Relaxed crystal structures

YB5O9 (P21/c), relaxed in r2SCAN:
{"group": "P2_1/c", "cell": {"a": 6.317, "b": 11.37, "c": 8.007, "beta": 105.42}, "sites": [["Y", "4e", 0.2533, 0.1798, 0.1395], ["B", "4e", 0.0004, 0.5959, 0.7212], ["B", "4e", 0.2128, 0.0583, 0.4489], ["B", "4e", 0.2651, 0.7481, 0.3291], ["B", "4e", 0.2985, 0.6251, 0.5872], ["B", "4e", 0.3695, 0.0291, 0.7554], ["O", "4e", 0.0642, 0.6151, 0.5613], ["O", "4e", 0.0726, 0.6996, 0.8366], ["O", "4e", 0.0849, 0.0161, 0.2951], ["O", "4e", 0.2404, 0.0978, 0.8286], ["O", "4e", 0.2669, 0.1737, 0.4466], ["O", "4e", 0.2912, 0.5142, 0.0902], ["O", "4e", 0.3556, 0.6554, 0.4297], ["O", "4e", 0.3863, 0.7179, 0.7193], ["O", "4e", 0.4123, 0.5143, 0.6591]]}

YAl3(BO3)4 (R32), relaxed in r2SCAN:
{"group": "R32", "cell": {"a": 9.286, "c": 7.225}, "sites": [["Y", "3a", 0, 0, 0], ["Al", "9d", 0.4442, 0, 0], ["B", "3b", 0, 0, 0.5], ["B", "9e", 0.557, 0, 0.5], ["O", "9e", 0.1488, 0, 0.5], ["O", "9e", 0.4087, 0, 0.5], ["O", "18f", 0.0331, 0.816, 0.1881]]}

ScB3O6 (Ibam), relaxed in r2SCAN:
{"group": "Ibam", "cell": {"a": 5.729, "b": 8.26, "c": 7.522}, "sites": [["Sc", "4a", 0, 0, 0.25], ["B", "4b", 0.5, 0, 0.25], ["B", "8j", 0.1342, 0.3084, 0], ["O", "8j", 0.0778, 0.1519, 0], ["O", "16k", 0.1648, 0.397, 0.1553]]}
